Relaxed surfaces of Hf5O2 (C2/c)

Miller indices refer to the conventional cell with roughly a = 14.1 Å, b = 5.6 Å, c = 6.0 Å, beta = 104.8°. A slab's termination, or an adsorbate's site, needn't be the most stable one. Unless it was free, the lattice is the bulk crystal's, which may come from another functional.

A (510) slab with CO added as an adsorbate (1 C, 40 Hf and 17 O atoms), relaxed in RPBE with the first 29 atoms held:
58
Lattice="6.0889 0 0 -1.8139 15.7994 0 0 0 24.9479" pbc="T T F"
O 4.24 3.773 6.504
O 1.144 1.145 7.271
Hf -0.056 3.101 7.33
O 3.703 10.711 7.269
Hf 5.298 0.061 7.434
Hf 1.768 9.589 7.441
Hf 2.668 12.715 7.383
Hf 0.938 6.407 7.452
Hf 3.081 2.375 7.57
Hf 4.037 5.458 7.718
Hf -0.344 11.812 7.767
Hf 0.447 15.014 7.761
Hf 4.84 8.76 7.851
O 2.392 14.469 8.728
O 0.702 8.18 8.812
Hf 0.949 1.264 9.744
Hf 1.765 4.447 9.684
Hf 2.679 7.598 9.798
Hf 3.486 10.767 9.8
Hf 4.367 13.908 9.769
O 3.757 5.624 9.969
O -0.626 11.903 9.995
Hf 1.329 13.05 10.15
Hf 3.971 0.39 10.199
Hf 4.831 3.557 10.19
Hf -0.358 6.741 10.216
Hf 0.438 9.906 10.249
O 0.694 2.991 11.233
O 2.414 9.373 11.215
Hf 2.671 2.443 12.193
Hf 3.45 5.632 12.228
Hf 4.372 8.822 12.245
Hf -0.862 11.968 12.236
Hf -0.03 15.108 12.3
O 3.744 0.454 12.454
O -0.644 6.74 12.514
Hf 5.717 1.579 12.636
Hf 0.413 4.754 12.694
Hf 2.152 11.097 12.695
Hf 3.02 14.242 12.67
Hf 1.355 7.918 12.751
O 2.46 4.158 13.607
O -1.088 13.672 13.707
Hf 4.388 3.613 14.641
Hf 3.478 0.512 14.68
Hf 0.855 13.133 14.677
Hf 5.186 6.837 14.782
Hf -0.006 9.981 14.877
Hf 1.322 2.742 14.999
Hf 3.908 12.296 15.006
Hf 2.108 5.863 15.062
Hf 3.156 9.275 15.092
Hf -1.362 15.408 15.058
O 5.509 1.582 15.151
C 0.203 4.715 15.217
O 1.97 11.204 15.162
O 4.904 8.598 15.954
O 0.333 5.896 16.195

A (510) slab with CO added as an adsorbate (1 C, 40 Hf and 17 O atoms), relaxed in RPBE with the first 29 atoms held:
58
Lattice="6.0889 0 0 -1.8139 15.7994 0 0 0 24.9479" pbc="T T F"
O 4.24 3.773 6.504
O 1.144 1.145 7.271
Hf -0.056 3.101 7.33
O 3.703 10.711 7.269
Hf 5.298 0.061 7.434
Hf 1.768 9.589 7.441
Hf 2.668 12.715 7.383
Hf 0.938 6.407 7.452
Hf 3.081 2.375 7.57
Hf 4.037 5.458 7.718
Hf -0.344 11.812 7.767
Hf 0.447 15.014 7.761
Hf 4.84 8.76 7.851
O 2.392 14.469 8.728
O 0.702 8.18 8.812
Hf 0.949 1.264 9.744
Hf 1.765 4.447 9.684
Hf 2.679 7.598 9.798
Hf 3.486 10.767 9.8
Hf 4.367 13.908 9.769
O 3.757 5.624 9.969
O -0.626 11.903 9.995
Hf 1.329 13.05 10.15
Hf 3.971 0.39 10.199
Hf 4.831 3.557 10.19
Hf -0.358 6.741 10.216
Hf 0.438 9.906 10.249
O 0.694 2.991 11.233
O 2.414 9.373 11.215
Hf 2.679 2.457 12.191
Hf 3.484 5.63 12.239
Hf 4.37 8.796 12.224
Hf -0.868 11.98 12.249
Hf -0.037 15.12 12.294
O 3.732 0.464 12.448
O -0.639 6.77 12.513
Hf 5.713 1.598 12.636
Hf 0.431 4.765 12.666
Hf 2.162 11.115 12.685
Hf 3.012 14.265 12.672
Hf 1.352 7.937 12.765
O 2.439 4.183 13.644
O -1.109 13.702 13.703
Hf 4.396 3.561 14.6
Hf 3.458 0.514 14.682
Hf 0.81 13.156 14.686
Hf 5.256 6.935 14.775
Hf -0.021 9.991 14.856
Hf 1.372 2.722 14.988
Hf 2.127 5.891 15.045
Hf 3.854 12.385 15.027
Hf 3.039 9.315 15.125
Hf -1.38 15.453 15.064
O 5.514 1.667 15.197
C 1.221 8.055 15.178
O 1.936 11.244 15.213
O 4.723 8.63 15.955
O 0.81 7.005 16.182

A (112) slab (40 Hf and 16 O atoms), relaxed in RPBE:
56
Lattice="7.652 0 0 -2.7899 12.6041 0 0 0 24.868" pbc="T T F"
O 0.952 5.248 7.742
O 1.288 1.158 8.491
O 4.783 6.281 8.538
Hf 2.506 6.376 8.542
Hf 6.679 1.429 8.609
Hf -1.672 11.528 8.598
Hf 4.575 4.007 8.67
Hf 0.448 9.009 8.696
Hf 1.404 3.489 8.813
Hf -0.595 6.023 8.9
Hf 3.495 1.021 9.044
Hf 4.967 8.524 9.039
Hf 2.931 11.141 8.98
O 5.094 2.292 9.978
O -1.178 9.867 10.005
Hf 6.697 3.634 10.937
Hf 1.058 1.066 10.987
Hf 4.589 6.121 11.02
Hf 2.489 8.657 10.963
Hf 0.435 11.159 10.965
O -0.814 5.873 11.155
O 2.698 10.959 11.229
Hf 5.594 0.622 11.429
Hf 3.508 3.163 11.415
Hf 1.462 5.692 11.42
Hf -0.671 8.159 11.427
Hf 4.938 10.713 11.396
O 7.13 1.955 12.436
O 3.029 6.949 12.432
Hf 3.178 0.745 13.441
Hf 1.045 3.211 13.448
Hf 4.566 8.282 13.439
Hf -1 5.74 13.453
Hf 2.431 10.795 13.472
O 4.671 10.549 13.639
O 3.321 3.031 13.714
Hf 5.57 2.782 13.848
Hf 0.018 0.246 13.905
Hf 3.462 5.269 13.931
Hf 1.45 7.838 13.881
Hf -0.718 10.349 13.903
O 5.065 6.611 14.89
O 0.895 11.64 14.863
Hf 5.192 0.38 15.829
Hf -0.988 7.882 15.824
Hf 4.439 10.366 15.888
Hf 3.103 2.881 15.968
Hf 1.103 5.414 16.055
Hf 5.584 4.896 16.198
Hf -0.73 12.498 16.172
Hf 0.001 2.528 16.326
O 5.376 2.622 16.33
Hf 3.48 7.475 16.259
Hf 1.39 9.979 16.27
O 1.219 7.745 16.377
O 1.556 3.655 17.126

A (112) slab with CO added as an adsorbate (1 C, 40 Hf and 17 O atoms), relaxed in RPBE with the first 29 atoms held:
58
Lattice="7.652 0 0 -2.7899 12.6041 0 0 0 24.868" pbc="T T F"
O 0.952 5.248 6.492
O 1.288 1.158 7.241
O 4.783 6.281 7.288
Hf 2.506 6.376 7.292
Hf -1.672 11.528 7.348
Hf 6.679 1.429 7.359
Hf 4.575 4.007 7.42
Hf 0.448 9.009 7.446
Hf 1.404 3.489 7.563
Hf -0.595 6.023 7.65
Hf 2.931 11.141 7.73
Hf 3.495 1.021 7.794
Hf 4.967 8.524 7.789
O 5.094 2.292 8.728
O -1.178 9.867 8.755
Hf 1.058 1.066 9.737
Hf 6.697 3.634 9.687
Hf 2.489 8.657 9.713
Hf 0.435 11.159 9.715
Hf 4.589 6.121 9.77
O -0.814 5.873 9.905
O 2.698 10.959 9.979
Hf 4.938 10.713 10.146
Hf 5.594 0.622 10.179
Hf 3.508 3.163 10.165
Hf 1.462 5.692 10.17
Hf -0.671 8.159 10.177
O 7.13 1.955 11.186
O 3.029 6.949 11.182
Hf 3.162 0.741 12.189
Hf 1.056 3.221 12.165
Hf -0.987 5.743 12.199
Hf 4.562 8.29 12.202
Hf 2.425 10.799 12.218
O 3.317 3.019 12.445
O 4.661 10.554 12.418
Hf 5.566 2.794 12.59
Hf 1.453 7.841 12.628
Hf 0.009 0.265 12.699
Hf 3.436 5.27 12.672
Hf -0.714 10.33 12.65
O 5.067 6.613 13.616
O 0.89 11.653 13.622
Hf 5.232 0.349 14.598
Hf -0.973 7.856 14.562
Hf 3.144 2.884 14.685
Hf 4.437 10.449 14.701
Hf 1.105 5.403 14.787
Hf 5.559 4.935 14.947
Hf 3.478 7.439 15.005
Hf 1.415 9.928 14.981
Hf -0.715 12.387 14.993
Hf -0.072 2.459 15.097
O 5.366 2.694 15.078
O 1.215 7.716 15.133
C 7.438 0.224 15.164
O 1.536 3.552 15.804
O -2.385 11.804 16.114

A (100) slab with H added as an adsorbate (1 H, 40 Hf and 16 O atoms), relaxed in RPBE with the first 28 atoms held:
57
Lattice="5.6915 6.0889 0 -5.6915 6.0889 0 0 0 27.341" pbc="T T F"
Hf 0.39 2.268 6.446
Hf -0.39 5.312 6.446
Hf 0.39 8.357 6.446
Hf -0.39 11.401 6.446
O 1.385 4.177 6.816
O -1.385 7.222 6.816
O 4.306 7.222 6.816
O 1.385 10.266 6.816
Hf -2.396 3.201 7.521
Hf -3.296 6.245 7.521
Hf 2.396 6.245 7.521
Hf -2.396 9.29 7.521
Hf -0.495 0.944 9.014
Hf 0.495 3.989 9.014
Hf -0.495 7.033 9.014
Hf 0.495 10.078 9.014
Hf -2.365 4.835 10.349
Hf 3.326 4.835 10.349
Hf -3.326 7.879 10.349
Hf 2.365 7.879 10.349
O 1.403 3.749 11.072
O -1.403 6.793 11.072
O 4.289 6.793 11.072
O 1.403 9.838 11.072
Hf -0.481 2.676 11.738
Hf -5.211 5.721 11.738
Hf 0.481 5.721 11.738
Hf -0.481 8.765 11.738
Hf 2.364 3.474 13.104
Hf -2.36 6.522 13.106
Hf 3.324 6.518 13.101
Hf 2.367 9.567 13.102
O -1.445 2.404 13.777
O 1.441 5.443 13.766
O -4.242 5.452 13.772
O -1.44 8.499 13.772
Hf 0.48 1.321 14.485
Hf -0.478 4.357 14.488
Hf 0.479 7.403 14.497
Hf -0.477 10.457 14.478
Hf -3.339 5.211 15.834
Hf 2.348 5.217 15.839
Hf 3.327 8.232 15.824
Hf -2.342 8.271 15.836
Hf 0.452 2.965 17.313
Hf -0.446 6.022 17.312
Hf 5.243 6.008 17.272
Hf 0.434 9.068 17.331
O 1.421 5.02 17.939
O -1.463 1.966 18.018
O -4.231 5.023 18.031
O -1.456 8.084 18.045
Hf -2.451 3.871 18.39
Hf -3.234 6.935 18.391
Hf 3.228 3.908 18.481
Hf 2.492 6.849 18.456
H 3.085 5.439 19.836

A (100) slab with H added as an adsorbate (1 H, 40 Hf and 16 O atoms), relaxed in RPBE with the first 28 atoms held:
57
Lattice="5.6915 6.0889 0 -5.6915 6.0889 0 0 0 27.341" pbc="T T F"
Hf 0.39 2.268 6.446
Hf -0.39 5.312 6.446
Hf 0.39 8.357 6.446
Hf -0.39 11.401 6.446
O 1.385 4.177 6.816
O -1.385 7.222 6.816
O 4.306 7.222 6.816
O 1.385 10.266 6.816
Hf -2.396 3.201 7.521
Hf -3.296 6.245 7.521
Hf 2.396 6.245 7.521
Hf -2.396 9.29 7.521
Hf -0.495 0.944 9.014
Hf 0.495 3.989 9.014
Hf -0.495 7.033 9.014
Hf 0.495 10.078 9.014
Hf -2.365 4.835 10.349
Hf 3.326 4.835 10.349
Hf -3.326 7.879 10.349
Hf 2.365 7.879 10.349
O 1.403 3.749 11.072
O -1.403 6.793 11.072
O 4.289 6.793 11.072
O 1.403 9.838 11.072
Hf -0.481 2.676 11.738
Hf -5.211 5.721 11.738
Hf 0.481 5.721 11.738
Hf -0.481 8.765 11.738
Hf 2.367 3.475 13.105
Hf -2.362 6.517 13.102
Hf 3.325 6.518 13.096
Hf 2.365 9.567 13.106
O -1.444 2.404 13.768
O 1.443 5.444 13.766
O -4.247 5.45 13.773
O -1.441 8.494 13.767
Hf 0.481 1.317 14.482
Hf -0.473 4.358 14.501
Hf 0.479 7.403 14.484
Hf -0.481 10.455 14.499
Hf -3.333 5.215 15.832
Hf 2.371 5.217 15.827
Hf -2.343 8.242 15.823
Hf 3.351 8.233 15.824
Hf 0.502 2.95 17.307
Hf -0.411 6.016 17.33
Hf 0.462 9.053 17.302
Hf 5.26 6.004 17.375
O -1.424 1.978 18.002
O -4.197 5.009 18.037
O 1.492 5.03 18.035
O -1.427 8.053 18.016
Hf -2.413 3.876 18.375
Hf 3.29 3.868 18.373
Hf -3.203 6.917 18.409
Hf 2.483 6.92 18.395
H 3.958 5.641 19.185

A (100) slab with H added as an adsorbate (1 H, 40 Hf and 16 O atoms), relaxed in RPBE with the first 28 atoms held:
57
Lattice="5.6915 6.0889 0 -5.6915 6.0889 0 0 0 27.341" pbc="T T F"
Hf 0.39 2.268 6.446
Hf -0.39 5.312 6.446
Hf 0.39 8.357 6.446
Hf -0.39 11.401 6.446
O 1.385 4.177 6.816
O -1.385 7.222 6.816
O 4.306 7.222 6.816
O 1.385 10.266 6.816
Hf -2.396 3.201 7.521
Hf -3.296 6.245 7.521
Hf 2.396 6.245 7.521
Hf -2.396 9.29 7.521
Hf -0.495 0.944 9.014
Hf 0.495 3.989 9.014
Hf -0.495 7.033 9.014
Hf 0.495 10.078 9.014
Hf -2.365 4.835 10.349
Hf 3.326 4.835 10.349
Hf -3.326 7.879 10.349
Hf 2.365 7.879 10.349
O 1.403 3.749 11.072
O -1.403 6.793 11.072
O 4.289 6.793 11.072
O 1.403 9.838 11.072
Hf -0.481 2.676 11.738
Hf -5.211 5.721 11.738
Hf 0.481 5.721 11.738
Hf -0.481 8.765 11.738
Hf 2.369 3.474 13.101
Hf -2.363 6.516 13.104
Hf 3.329 6.517 13.1
Hf 2.362 9.564 13.103
O -1.445 2.407 13.765
O -4.252 5.446 13.774
O 1.44 5.447 13.775
O -1.442 8.492 13.774
Hf 0.486 1.321 14.484
Hf -0.482 4.36 14.49
Hf 0.482 7.412 14.482
Hf -0.478 10.449 14.498
Hf -3.337 5.221 15.834
Hf 2.35 5.186 15.816
Hf -2.353 8.235 15.833
Hf 3.352 8.244 15.814
Hf 0.47 2.961 17.295
Hf -0.426 5.986 17.309
Hf 0.457 9.051 17.318
Hf 5.274 5.986 17.374
O -1.495 1.981 17.974
O -4.206 4.998 18.019
O 1.478 5.007 18.023
O -1.427 8.052 18.045
Hf -2.425 3.889 18.381
Hf 3.267 3.897 18.39
Hf -3.168 6.914 18.429
Hf 2.448 6.923 18.373
H 0.601 1.26 18.613

A (100) slab with S added as an adsorbate (40 Hf, 16 O and 1 S atoms), relaxed in RPBE with the first 28 atoms held:
57
Lattice="5.6915 6.0889 0 -5.6915 6.0889 0 0 0 27.341" pbc="T T F"
Hf 0.39 2.268 6.446
Hf -0.39 5.312 6.446
Hf 0.39 8.357 6.446
Hf -0.39 11.401 6.446
O 1.385 4.177 6.816
O -1.385 7.222 6.816
O 4.306 7.222 6.816
O 1.385 10.266 6.816
Hf -2.396 3.201 7.521
Hf -3.296 6.245 7.521
Hf 2.396 6.245 7.521
Hf -2.396 9.29 7.521
Hf -0.495 0.944 9.014
Hf 0.495 3.989 9.014
Hf -0.495 7.033 9.014
Hf 0.495 10.078 9.014
Hf -2.365 4.835 10.349
Hf 3.326 4.835 10.349
Hf -3.326 7.879 10.349
Hf 2.365 7.879 10.349
O 1.403 3.749 11.072
O -1.403 6.793 11.072
O 4.289 6.793 11.072
O 1.403 9.838 11.072
Hf -0.481 2.676 11.738
Hf -5.211 5.721 11.738
Hf 0.481 5.721 11.738
Hf -0.481 8.765 11.738
Hf 2.364 3.476 13.105
Hf -2.361 6.516 13.098
Hf 3.33 6.514 13.098
Hf 2.367 9.569 13.102
O -1.448 2.404 13.768
O -4.246 5.448 13.777
O 1.44 5.443 13.768
O -1.442 8.5 13.762
Hf 0.488 1.32 14.484
Hf -0.474 4.359 14.502
Hf 0.486 7.406 14.483
Hf -0.485 10.459 14.5
Hf -3.342 5.205 15.829
Hf 2.371 5.236 15.83
Hf -2.319 8.226 15.81
Hf 3.362 8.233 15.822
Hf 0.477 2.967 17.302
Hf -0.4 6.016 17.341
Hf 0.468 9.059 17.29
Hf 5.262 6.011 17.41
O -1.433 2.036 17.96
O -4.204 5.017 18.038
O 1.5 5.032 17.985
O -1.433 8.054 18.005
Hf -2.433 3.882 18.381
Hf 3.305 3.865 18.427
Hf -3.225 6.938 18.388
Hf 2.495 6.903 18.488
S 4.165 5.687 19.923

A (510) slab with H added as an adsorbate (1 H, 40 Hf and 16 O atoms), relaxed in RPBE with the first 29 atoms held:
57
Lattice="6.0889 0 0 -1.8139 15.7994 0 0 0 24.9479" pbc="T T F"
O 4.24 3.773 6.504
O 1.144 1.145 7.271
Hf -0.056 3.101 7.33
O 3.703 10.711 7.269
Hf 5.298 0.061 7.434
Hf 1.768 9.589 7.441
Hf 2.668 12.715 7.383
Hf 0.938 6.407 7.452
Hf 3.081 2.375 7.57
Hf 4.037 5.458 7.718
Hf -0.344 11.812 7.767
Hf 0.447 15.014 7.761
Hf 4.84 8.76 7.851
O 2.392 14.469 8.728
O 0.702 8.18 8.812
Hf 0.949 1.264 9.744
Hf 1.765 4.447 9.684
Hf 2.679 7.598 9.798
Hf 3.486 10.767 9.8
Hf 4.367 13.908 9.769
O 3.757 5.624 9.969
O -0.626 11.903 9.995
Hf 1.329 13.05 10.15
Hf 3.971 0.39 10.199
Hf 4.831 3.557 10.19
Hf -0.358 6.741 10.216
Hf 0.438 9.906 10.249
O 0.694 2.991 11.233
O 2.414 9.373 11.215
Hf 2.675 2.464 12.194
Hf 3.465 5.626 12.233
Hf -0.861 11.972 12.247
Hf 4.366 8.806 12.263
Hf -0.04 15.106 12.286
O 3.742 0.458 12.459
O -0.654 6.74 12.479
Hf 0.431 4.774 12.642
Hf 5.721 1.602 12.657
Hf 2.153 11.09 12.707
Hf 3.009 14.246 12.665
Hf 1.339 7.915 12.762
O 2.399 4.182 13.642
O -1.121 13.701 13.728
Hf 4.359 3.604 14.597
Hf 3.457 0.539 14.651
Hf 5.168 6.907 14.734
Hf 0.836 13.146 14.675
Hf 0.019 9.99 14.879
Hf 1.336 2.805 15.011
Hf 2.172 5.972 14.997
Hf 3.891 12.294 15.015
Hf 3.159 9.254 15.121
Hf -1.39 15.441 15.064
O 5.474 1.664 15.175
O 1.952 11.216 15.176
H 1.825 0.971 15.895
O 4.956 8.588 15.945

A (510) slab with H added as an adsorbate (1 H, 40 Hf and 16 O atoms), relaxed in RPBE with the first 29 atoms held:
57
Lattice="6.0889 0 0 -1.8139 15.7994 0 0 0 24.9479" pbc="T T F"
O 4.24 3.773 6.504
O 1.144 1.145 7.271
Hf -0.056 3.101 7.33
O 3.703 10.711 7.269
Hf 5.298 0.061 7.434
Hf 1.768 9.589 7.441
Hf 2.668 12.715 7.383
Hf 0.938 6.407 7.452
Hf 3.081 2.375 7.57
Hf 4.037 5.458 7.718
Hf -0.344 11.812 7.767
Hf 0.447 15.014 7.761
Hf 4.84 8.76 7.851
O 2.392 14.469 8.728
O 0.702 8.18 8.812
Hf 0.949 1.264 9.744
Hf 1.765 4.447 9.684
Hf 2.679 7.598 9.798
Hf 3.486 10.767 9.8
Hf 4.367 13.908 9.769
O 3.757 5.624 9.969
O -0.626 11.903 9.995
Hf 1.329 13.05 10.15
Hf 3.971 0.39 10.199
Hf 4.831 3.557 10.19
Hf -0.358 6.741 10.216
Hf 0.438 9.906 10.249
O 0.694 2.991 11.233
O 2.414 9.373 11.215
Hf 2.674 2.465 12.193
Hf 3.467 5.623 12.231
Hf 4.367 8.8 12.254
Hf -0.852 11.964 12.258
Hf -0.03 15.124 12.307
O 3.739 0.462 12.452
O -0.647 6.737 12.479
Hf 5.711 1.603 12.646
Hf 0.433 4.768 12.649
Hf 2.153 11.084 12.693
Hf 3.02 14.261 12.687
Hf 1.343 7.913 12.762
O 2.41 4.184 13.637
O -1.096 13.694 13.686
Hf 4.359 3.606 14.595
Hf 3.457 0.572 14.673
Hf 5.161 6.905 14.732
Hf 0.844 13.162 14.675
Hf 0.033 9.986 14.877
Hf 1.347 2.774 15.008
Hf 2.175 5.963 14.992
Hf 3.882 12.332 15.037
Hf 3.175 9.278 15.116
Hf -1.385 15.452 15.083
O 5.511 1.641 15.167
O 1.981 11.216 15.157
O 4.961 8.594 15.944
H -0.88 13.639 16.067

A (510) slab with H added as an adsorbate (1 H, 40 Hf and 16 O atoms), relaxed in RPBE with the first 29 atoms held:
57
Lattice="6.0889 0 0 -1.8139 15.7994 0 0 0 24.9479" pbc="T T F"
O 4.24 3.773 6.504
O 1.144 1.145 7.271
Hf -0.056 3.101 7.33
O 3.703 10.711 7.269
Hf 5.298 0.061 7.434
Hf 1.768 9.589 7.441
Hf 2.668 12.715 7.383
Hf 0.938 6.407 7.452
Hf 3.081 2.375 7.57
Hf 4.037 5.458 7.718
Hf -0.344 11.812 7.767
Hf 0.447 15.014 7.761
Hf 4.84 8.76 7.851
O 2.392 14.469 8.728
O 0.702 8.18 8.812
Hf 0.949 1.264 9.744
Hf 1.765 4.447 9.684
Hf 2.679 7.598 9.798
Hf 3.486 10.767 9.8
Hf 4.367 13.908 9.769
O 3.757 5.624 9.969
O -0.626 11.903 9.995
Hf 1.329 13.05 10.15
Hf 3.971 0.39 10.199
Hf 4.831 3.557 10.19
Hf -0.358 6.741 10.216
Hf 0.438 9.906 10.249
O 0.694 2.991 11.233
O 2.414 9.373 11.215
Hf 2.67 2.46 12.193
Hf 3.465 5.623 12.229
Hf -0.856 11.985 12.249
Hf 4.368 8.806 12.259
Hf -0.032 15.118 12.281
O 3.735 0.465 12.478
O -0.65 6.743 12.478
Hf 5.707 1.605 12.649
Hf 0.427 4.769 12.647
Hf 2.173 11.097 12.694
Hf 3.014 14.253 12.684
Hf 1.343 7.915 12.758
O 2.402 4.189 13.633
O -1.08 13.701 13.756
Hf 4.35 3.611 14.589
Hf 3.411 0.539 14.697
Hf 5.159 6.908 14.729
Hf 0.851 13.152 14.721
Hf 0.032 9.989 14.875
Hf 1.333 2.779 14.996
Hf 2.172 5.968 14.994
Hf 3.894 12.29 15.003
O 5.467 1.63 15.142
Hf 3.17 9.268 15.116
Hf -1.37 15.48 15.063
O 1.958 11.233 15.166
H 0.472 14.885 15.813
O 4.96 8.591 15.943

A (510) slab with S added as an adsorbate (40 Hf, 16 O and 1 S atoms), relaxed in RPBE with the first 29 atoms held:
57
Lattice="6.0889 0 0 -1.8139 15.7994 0 0 0 24.9479" pbc="T T F"
O 4.24 3.773 6.504
O 1.144 1.145 7.271
Hf -0.056 3.101 7.33
O 3.703 10.711 7.269
Hf 5.298 0.061 7.434
Hf 1.768 9.589 7.441
Hf 2.668 12.715 7.383
Hf 0.938 6.407 7.452
Hf 3.081 2.375 7.57
Hf 4.037 5.458 7.718
Hf -0.344 11.812 7.767
Hf 0.447 15.014 7.761
Hf 4.84 8.76 7.851
O 2.392 14.469 8.728
O 0.702 8.18 8.812
Hf 0.949 1.264 9.744
Hf 1.765 4.447 9.684
Hf 2.679 7.598 9.798
Hf 3.486 10.767 9.8
Hf 4.367 13.908 9.769
O 3.757 5.624 9.969
O -0.626 11.903 9.995
Hf 1.329 13.05 10.15
Hf 3.971 0.39 10.199
Hf 4.831 3.557 10.19
Hf -0.358 6.741 10.216
Hf 0.438 9.906 10.249
O 0.694 2.991 11.233
O 2.414 9.373 11.215
Hf 2.67 2.447 12.206
Hf 3.473 5.618 12.23
Hf 4.366 8.801 12.255
Hf -0.859 11.972 12.261
Hf -0.028 15.111 12.32
O 3.731 0.463 12.475
O -0.643 6.737 12.481
Hf 5.706 1.593 12.639
Hf 3.013 14.25 12.619
Hf 0.435 4.762 12.651
Hf 2.162 11.1 12.717
Hf 1.348 7.91 12.758
O 2.414 4.18 13.635
O -1.093 13.687 13.731
Hf 4.365 3.583 14.588
Hf 3.456 0.471 14.743
Hf 5.176 6.919 14.736
Hf 0.849 13.194 14.771
Hf 0.03 10.012 14.867
Hf 1.348 2.754 14.993
Hf 2.182 5.952 14.993
Hf 3.882 12.341 15.049
Hf 3.178 9.264 15.108
Hf -1.42 15.446 15.059
O 5.518 1.704 15.166
O 1.963 11.157 15.165
O 4.97 8.603 15.944
S 2.675 14.328 16.407

A (510) slab with S added as an adsorbate (40 Hf, 16 O and 1 S atoms), relaxed in RPBE with the first 29 atoms held:
57
Lattice="6.0889 0 0 -1.8139 15.7994 0 0 0 24.9479" pbc="T T F"
O 4.24 3.773 6.504
O 1.144 1.145 7.271
Hf -0.056 3.101 7.33
O 3.703 10.711 7.269
Hf 5.298 0.061 7.434
Hf 1.768 9.589 7.441
Hf 2.668 12.715 7.383
Hf 0.938 6.407 7.452
Hf 3.081 2.375 7.57
Hf 4.037 5.458 7.718
Hf -0.344 11.812 7.767
Hf 0.447 15.014 7.761
Hf 4.84 8.76 7.851
O 2.392 14.469 8.728
O 0.702 8.18 8.812
Hf 0.949 1.264 9.744
Hf 1.765 4.447 9.684
Hf 2.679 7.598 9.798
Hf 3.486 10.767 9.8
Hf 4.367 13.908 9.769
O 3.757 5.624 9.969
O -0.626 11.903 9.995
Hf 1.329 13.05 10.15
Hf 3.971 0.39 10.199
Hf 4.831 3.557 10.19
Hf -0.358 6.741 10.216
Hf 0.438 9.906 10.249
O 0.694 2.991 11.233
O 2.414 9.373 11.215
Hf 2.672 2.471 12.193
Hf 3.469 5.627 12.223
Hf 4.367 8.797 12.256
Hf -0.845 11.977 12.258
Hf -0.023 15.11 12.326
O 3.734 0.458 12.46
O -0.649 6.741 12.469
Hf 5.707 1.61 12.645
Hf 0.434 4.772 12.64
Hf 1.338 7.909 12.74
Hf 2.15 11.077 12.694
Hf 3.019 14.266 12.737
O 2.412 4.207 13.627
O -1.098 13.691 13.731
Hf 4.363 3.638 14.589
Hf 3.47 0.671 14.66
Hf 5.177 6.896 14.72
Hf 0.839 13.087 14.708
Hf 0.017 9.958 14.8
Hf 1.354 2.829 15.021
Hf 2.172 5.985 14.987
Hf 3.166 9.222 15.133
Hf 3.88 12.268 15.079
Hf -1.354 15.54 15.121
O 5.514 1.689 15.181
O 1.956 11.177 15.16
O 4.952 8.583 15.936
S -0.855 13.661 16.725

A (510) slab with S added as an adsorbate (40 Hf, 16 O and 1 S atoms), relaxed in RPBE with the first 29 atoms held:
57
Lattice="6.0889 0 0 -1.8139 15.7994 0 0 0 24.9479" pbc="T T F"
O 4.24 3.773 6.504
O 1.144 1.145 7.271
Hf -0.056 3.101 7.33
O 3.703 10.711 7.269
Hf 5.298 0.061 7.434
Hf 1.768 9.589 7.441
Hf 2.668 12.715 7.383
Hf 0.938 6.407 7.452
Hf 3.081 2.375 7.57
Hf 4.037 5.458 7.718
Hf -0.344 11.812 7.767
Hf 0.447 15.014 7.761
Hf 4.84 8.76 7.851
O 2.392 14.469 8.728
O 0.702 8.18 8.812
Hf 0.949 1.264 9.744
Hf 1.765 4.447 9.684
Hf 2.679 7.598 9.798
Hf 3.486 10.767 9.8
Hf 4.367 13.908 9.769
O 3.757 5.624 9.969
O -0.626 11.903 9.995
Hf 1.329 13.05 10.15
Hf 3.971 0.39 10.199
Hf 4.831 3.557 10.19
Hf -0.358 6.741 10.216
Hf 0.438 9.906 10.249
O 0.694 2.991 11.233
O 2.414 9.373 11.215
Hf 2.674 2.461 12.205
Hf 3.461 5.632 12.222
Hf -0.853 11.971 12.243
Hf 4.364 8.806 12.262
Hf -0.029 15.116 12.324
O 3.755 0.46 12.472
O -0.656 6.748 12.47
Hf 0.426 4.779 12.641
Hf 5.731 1.604 12.678
Hf 1.333 7.921 12.744
Hf 2.153 11.089 12.701
Hf 3.018 14.25 12.681
O 2.384 4.202 13.62
O -1.12 13.684 13.715
Hf 4.35 3.653 14.559
Hf 3.496 0.581 14.695
Hf 5.172 6.901 14.724
Hf 0.832 13.079 14.653
Hf 0.018 9.971 14.866
O 5.397 1.686 15.047
Hf 2.17 6.005 14.982
Hf 3.903 12.269 15.013
Hf 1.34 2.862 15.076
Hf 3.16 9.244 15.128
Hf -1.371 15.385 15.135
O 1.95 11.194 15.179
O 4.953 8.579 15.947
S 1.931 0.96 16.68

A (510) slab with S added as an adsorbate (40 Hf, 16 O and 1 S atoms), relaxed in RPBE with the first 29 atoms held:
57
Lattice="6.0889 0 0 -1.8139 15.7994 0 0 0 24.9479" pbc="T T F"
O 4.24 3.773 6.504
O 1.144 1.145 7.271
Hf -0.056 3.101 7.33
O 3.703 10.711 7.269
Hf 5.298 0.061 7.434
Hf 1.768 9.589 7.441
Hf 2.668 12.715 7.383
Hf 0.938 6.407 7.452
Hf 3.081 2.375 7.57
Hf 4.037 5.458 7.718
Hf -0.344 11.812 7.767
Hf 0.447 15.014 7.761
Hf 4.84 8.76 7.851
O 2.392 14.469 8.728
O 0.702 8.18 8.812
Hf 0.949 1.264 9.744
Hf 1.765 4.447 9.684
Hf 2.679 7.598 9.798
Hf 3.486 10.767 9.8
Hf 4.367 13.908 9.769
O 3.757 5.624 9.969
O -0.626 11.903 9.995
Hf 1.329 13.05 10.15
Hf 3.971 0.39 10.199
Hf 4.831 3.557 10.19
Hf -0.358 6.741 10.216
Hf 0.438 9.906 10.249
O 0.694 2.991 11.233
O 2.414 9.373 11.215
Hf 2.668 2.458 12.189
Hf 3.46 5.624 12.237
Hf -0.862 12.008 12.24
Hf 4.377 8.773 12.29
Hf -0.041 15.127 12.283
O 3.729 0.471 12.448
O -0.615 6.755 12.504
Hf 5.7 1.595 12.63
Hf 0.43 4.753 12.65
Hf 1.35 7.897 12.702
Hf 2.21 11.072 12.72
Hf 3.013 14.267 12.667
O 2.386 4.168 13.636
O -1.125 13.709 13.713
Hf 4.359 3.606 14.575
Hf 0.009 10.127 14.635
Hf 0.862 13.172 14.63
Hf 3.46 0.546 14.675
Hf 5.101 6.757 14.691
Hf 1.327 2.736 15.002
Hf 2.186 5.873 15.103
O 1.903 11.216 15.088
Hf 3.926 12.356 15.109
Hf -1.367 15.465 15.05
O 5.485 1.653 15.195
Hf 2.979 9.114 15.178
O 3.428 7.265 15.957
S 4.544 10.43 16.674
